Relaxed crystal structures

Ni2NbGa (Fm-3m), relaxed in r2SCAN+rVV10:
{"group": "Fm-3m", "cell": {"a": 5.916}, "sites": [["Ni", "8c", 0.25, 0.25, 0.25], ["Nb", "4a", 0, 0, 0], ["Ga", "4b", 0.5, 0.5, 0.5]]}

AlB2 (P6/mmm), relaxed in r2SCAN+rVV10:
{"group": "P6/mmm", "cell": {"a": 2.992, "c": 3.264}, "sites": [["Al", "1a", 0, 0, 0], ["B", "2d", "1/3", "2/3", 0.5]]}

VNi2 (Immm), relaxed in r2SCAN+rVV10:
{"group": "Immm", "cell": {"a": 2.493, "b": 3.525, "c": 7.512}, "sites": [["V", "2a", 0, 0, 0], ["Ni", "4i", 0, 0, 0.3318]]}

VNi2 (Immm), relaxed in r2SCAN:
{"group": "Immm", "cell": {"a": 2.501, "b": 3.534, "c": 7.535}, "sites": [["V", "2a", 0, 0, 0], ["Ni", "4i", 0, 0, 0.3318]]}

NbB2 (P6/mmm), relaxed in r2SCAN+rVV10:
{"group": "P6/mmm", "cell": {"a": 3.1, "c": 3.315}, "sites": [["Nb", "1a", 0, 0, 0], ["B", "2d", "1/3", "2/3", 0.5]]}

ZrB2 (P6/mmm), relaxed in r2SCAN+rVV10:
{"group": "P6/mmm", "cell": {"a": 3.164, "c": 3.544}, "sites": [["Zr", "1a", 0, 0, 0], ["B", "2d", "1/3", "2/3", 0.5]]}

NiB (Cmcm), relaxed in r2SCAN+rVV10:
{"group": "Cmcm", "cell": {"a": 2.907, "b": 7.299, "c": 2.96}, "sites": [["Ni", "4c", 0, 0.1468, 0.25], ["B", "4c", 0, 0.4317, 0.25]]}

CoB (Cmcm), no spin, relaxed in r2SCAN+rVV10:
{"group": "Cmcm", "cell": {"a": 2.833, "b": 7.114, "c": 3.01}, "sites": [["Co", "4c", 0, 0.1388, 0.25], ["B", "4c", 0, 0.4265, 0.25]]}

NbAl3 (I4/mmm), relaxed in r2SCAN+rVV10:
{"group": "I4/mmm", "cell": {"a": 3.829, "c": 8.564}, "sites": [["Nb", "2a", 0, 0, 0], ["Al", "2b", 0, 0, 0.5], ["Al", "4d", 0, 0.5, 0.25]]}

Ni (Fm-3m), no spin, relaxed in r2SCAN+rVV10:
{"group": "Fm-3m", "cell": {"a": 3.452}, "sites": [["Ni", "4a", 0, 0, 0]]}

Co (Fm-3m), no spin, relaxed in r2SCAN+rVV10:
{"group": "Fm-3m", "cell": {"a": 3.402}, "sites": [["Co", "4a", 0, 0, 0]]}
